Relaxed crystal structures

EuOS (Cmce), relaxed in r2SCAN:
{"group": "Cmce", "cell": {"a": 13.133, "b": 5.728, "c": 5.726}, "sites": [["Eu", "8d", 0.1652, 0, 0], ["O", "8e", 0.25, 0.2472, 0.25], ["S", "8f", 0, 0.1274, 0.6275]]}

Ba2EuTaO6 (I4/m), relaxed in r2SCAN:
{"group": "I4/m", "cell": {"a": 5.992, "c": 8.611}, "sites": [["Ba", "4d", 0, 0.5, 0.25], ["Eu", "2a", 0, 0, 0], ["Ta", "2b", 0, 0, 0.5], ["O", "4e", 0, 0, 0.2679], ["O", "8h", 0.2297, 0.3049, 0]]}

KEuO2 (R-3m), relaxed in r2SCAN:
{"group": "R-3m", "cell": {"a": 3.557, "c": 18.465}, "sites": [["K", "3a", 0, 0, 0], ["Eu", "3b", 0, 0, 0.5], ["O", "6c", 0, 0, 0.2294]]}

EuPSO7 (P1), relaxed in r2SCAN:
{"group": "P1", "cell": {"a": 6.986, "b": 7.162, "c": 7.149, "alpha": 45.37, "beta": 43.72, "gamma": 39.93}, "sites": [["Eu", "1a", 0.466, 0.527, 0.499], ["P", "1a", 0.1355, 0.0448, 0.0725], ["S", "1a", 0.8903, 0.9331, 0.9744], ["O", "1a", 0.8687, 0.0481, 0.1139], ["O", "1a", 0.9614, 0.0971, 0.3459], ["O", "1a", 0.4372, 0.7236, 0.0896], ["O", "1a", 0.1855, 0.2978, 0.7949], ["O", "1a", 0.2047, 0.8495, 0.7339], ["O", "1a", 0.616, 0.192, 0.8913], ["O", "1a", 0.8482, 0.6712, 0.204]]}

EuBO3 (R-3c), relaxed in r2SCAN:
{"group": "R-3c", "cell": {"a": 5.039, "c": 17.272}, "sites": [["Eu", "6b", 0, 0, 0], ["B", "6a", 0, 0, 0.25], ["O", "18e", 0.2733, 0, 0.25]]}

Eu2Ge2O7 (C2/m), relaxed in r2SCAN:
{"group": "C2/m", "cell": {"a": 7.158, "b": 9.416, "c": 4.921, "beta": 102.23}, "sites": [["Eu", "4g", 0, 0.3065, 0], ["Ge", "4i", 0.2235, 0, 0.4083], ["O", "2c", 0, 0, 0.5], ["O", "4i", 0.3923, 0, 0.7222], ["O", "8j", 0.2378, 0.154, 0.2145]]}
